Relaxed structures: Pm-3m Fe4N(110) on F-43m BAs(110)

3 cells of Fe4N(110) on 4 of BAs(110), with [1-11] along [1-10]; the film is strained by +3.0% and +3.0% in the plane and −3.3% along its normal. The learned potential PET-MAD placed the film on the substrate, for up to three pairs of terminations. DFT then relaxed up to 6 Å on each side of the interface, with the rest of the substrate held and the rest of the film rigid, and the same atoms of each slab alone.

The strained slab of Pm-3m Fe4N(110) alone (60 Fe and 15 N atoms), relaxed in r2SCAN+rVV10:
75
Lattice="6.7606 0 0 0 9.5609 0 0 0 25.6" pbc="T T F"
Fe 4.572 0.404 7.192
Fe 2.663 1.75 7.192
Fe 0.065 3.591 7.192
Fe 4.916 4.938 7.192
Fe 2.318 6.778 7.192
Fe 0.409 8.125 7.192
N 1.364 2.671 8.209
N 3.617 5.858 8.209
N 5.871 9.045 8.209
Fe 4.744 2.671 8.33
Fe 0.237 5.858 8.33
Fe 2.491 9.045 8.33
Fe 0.238 1.077 8.402
Fe 2.491 4.264 8.401
Fe 4.745 7.451 8.401
Fe 4.76 0.272 9.604
Fe 2.475 1.884 9.603
Fe 0.253 3.458 9.604
Fe 4.728 5.071 9.603
Fe 2.506 6.646 9.604
Fe 0.221 8.258 9.603
Fe 0.236 1.078 10.885
N 3.617 1.078 10.871
Fe 4.743 2.672 10.878
Fe 2.49 4.265 10.885
N 5.87 4.265 10.872
Fe 0.236 5.859 10.878
N 1.363 7.452 10.871
Fe 4.743 7.452 10.885
Fe 2.49 9.046 10.877
Fe 4.743 0.281 12.152
Fe 2.49 1.875 12.152
Fe 0.236 3.468 12.152
Fe 4.743 5.062 12.152
Fe 2.49 6.655 12.152
Fe 0.236 8.249 12.152
Fe 0.236 1.078 13.448
N 1.363 2.672 13.448
Fe 4.743 2.672 13.448
Fe 2.49 4.265 13.448
Fe 0.236 5.859 13.448
N 3.616 5.859 13.448
Fe 4.743 7.452 13.448
Fe 2.49 9.046 13.448
N 5.87 9.046 13.448
Fe 4.743 0.281 14.743
Fe 2.49 1.875 14.743
Fe 0.236 3.468 14.743
Fe 4.743 5.062 14.743
Fe 2.49 6.655 14.743
Fe 0.236 8.249 14.743
Fe 0.236 1.078 16.039
N 3.616 1.078 16.039
Fe 4.743 2.672 16.039
Fe 2.49 4.265 16.039
N 5.87 4.265 16.039
Fe 0.236 5.859 16.039
N 1.363 7.452 16.039
Fe 4.743 7.452 16.039
Fe 2.49 9.046 16.039
Fe 4.743 0.281 17.334
Fe 2.49 1.875 17.334
Fe 0.236 3.468 17.334
Fe 4.743 5.062 17.334
Fe 2.49 6.655 17.334
Fe 0.236 8.249 17.334
Fe 0.236 1.078 18.63
N 1.363 2.672 18.63
Fe 4.743 2.672 18.63
Fe 2.49 4.265 18.63
Fe 0.236 5.859 18.63
N 3.616 5.859 18.63
Fe 4.743 7.452 18.63
Fe 2.49 9.046 18.63
N 5.87 9.046 18.63

The strained slab of Pm-3m Fe4N(110) alone (60 Fe and 15 N atoms), relaxed in r2SCAN+rVV10:
75
Lattice="6.7606 0 0 0 9.5609 0 0 0 26.88" pbc="T T F"
Fe 6.032 1.728 7.411
Fe 1.525 4.915 7.41
Fe 3.777 8.101 7.411
N 4.606 2.741 8.177
N 0.099 5.928 8.177
N 2.352 9.115 8.177
Fe 3.482 1.147 8.318
Fe 5.736 4.333 8.318
Fe 1.228 7.521 8.318
Fe 1.145 2.791 8.561
Fe 3.398 5.977 8.561
Fe 5.651 9.163 8.56
Fe 1.156 0.399 9.35
Fe 3.411 3.585 9.351
Fe 5.665 6.772 9.351
Fe 5.648 2.009 9.741
Fe 1.141 5.196 9.74
Fe 3.394 8.383 9.741
Fe 3.51 1.14 10.836
Fe 5.763 4.327 10.836
Fe 1.255 7.513 10.836
N 0.153 1.119 10.851
N 2.406 4.306 10.851
N 4.659 7.493 10.851
Fe 1.283 2.711 10.957
Fe 3.536 5.898 10.957
Fe 5.789 9.085 10.956
Fe 1.333 0.291 12.076
Fe 3.586 3.479 12.076
Fe 5.84 6.666 12.077
Fe 5.839 1.886 12.228
Fe 1.331 5.073 12.228
Fe 3.585 8.26 12.228
Fe 3.541 1.121 13.44
Fe 1.288 2.714 13.44
N 4.668 2.714 13.44
Fe 5.795 4.308 13.44
N 0.161 5.901 13.44
Fe 3.541 5.901 13.44
Fe 1.288 7.495 13.44
N 2.415 9.088 13.44
Fe 5.795 9.088 13.44
Fe 1.288 0.324 14.735
Fe 5.795 1.918 14.735
Fe 3.541 3.511 14.735
Fe 1.288 5.105 14.735
Fe 5.795 6.698 14.735
Fe 3.541 8.292 14.735
N 0.161 1.121 16.031
Fe 3.541 1.121 16.031
Fe 1.288 2.714 16.031
N 2.415 4.308 16.031
Fe 5.795 4.308 16.031
Fe 3.541 5.901 16.031
Fe 1.288 7.495 16.031
N 4.668 7.495 16.031
Fe 5.795 9.088 16.031
Fe 1.288 0.324 17.326
Fe 5.795 1.918 17.326
Fe 3.541 3.511 17.326
Fe 1.288 5.105 17.326
Fe 5.795 6.698 17.326
Fe 3.541 8.292 17.326
Fe 3.541 1.121 18.622
Fe 1.288 2.714 18.622
N 4.668 2.714 18.622
Fe 5.795 4.308 18.622
N 0.161 5.901 18.622
Fe 3.541 5.901 18.622
Fe 1.288 7.495 18.622
N 2.415 9.088 18.622
Fe 5.795 9.088 18.622
Fe 5.795 1.918 19.917
Fe 1.288 5.105 19.917
Fe 3.541 8.292 19.917
